SrCuInS3 (Cmcm)

SrCuInS3 was modelled from SrCuBiS3 (Cmcm; itself a constructed crystal) by replacing Bi by In.

The geometry is from HSE06 (our DFT code, 420 eV cutoff) under symmetry constraints. Values from r2SCAN (our DFT code) and the machine-learned potential MACE-MPA-0 follow a separate relaxation.

Computing times, on virtual CPUs of a shared AMD EPYC server
Method | k-points | One run
HSE06 (our DFT code) | 7×7×3 | 78 s on 6 CPUs
HSE06 (VASP) | 4×4×2 | not given
r2SCAN (our DFT code) | 7×7×3 | 1.7 min on 1 CPU
rSCAN (VASP) | 7×7×3 | not given
M05-2X (VASP) | 4×4×2 | not given
MACE-MPA-0 | n/a | under 1 s on 1 CPU
One run is the wall time to compute the 12-atom cell from scratch, at fixed geometry with those k-points, plus any analysis of its bands, orbitals and charges, which differs between methods. Semilocal runs correct the energies, forces and stresses of HSE06 (VASP) for a coarse k-mesh, and a single run's time leaves them out.

The formation energy's elemental references include the S8 molecule.

Band gap (eV): HSE06 gives 1.60, r2SCAN gives 0.84
Formation energy (eV/atom): HSE06 gives −1.112, r2SCAN gives −1.190, MACE-MPA-0 gives −0.966
Volume per atom (Å³): HSE06 gives 20.85, r2SCAN gives 20.84, MACE-MPA-0 gives 21.24
Bulk modulus (GPa): MACE-MPA-0 gives 51
Harmonic-mean electron mass (m_e): r2SCAN gives 0.251

In HSE06 the gap is direct; the valence edge is mainly Cu d and S p; the conduction edge is mainly In s and S s. M05-2X typically makes a semiconductor's gap 2.1 eV too wide. The hybrid M05-2X in the program VASP disagrees on the band gap, giving 4.33 eV.

At 0 K, PBEsol in our DFT code finds a vibration that is very soft or unstable.

The crystal is orthorhombic (Cmcm). Its primitive cell in extended XYZ format, in Å:
12
Lattice="1.9428 -6.3844 0 1.9428 6.3844 0 0 0 10.0866" pbc="T T T"
S 1.943 5.425 2.522
S 1.943 -5.425 7.565
S 1.943 -1.702 5.609
S 1.943 1.702 4.478
S 1.943 1.702 0.566
S 1.943 -1.702 9.521
Cu 1.943 0.399 2.522
Cu 1.943 -0.399 7.565
Sr 1.943 -3.189 2.522
Sr 1.943 3.189 7.565
In 0 0 0
In 0 0 5.043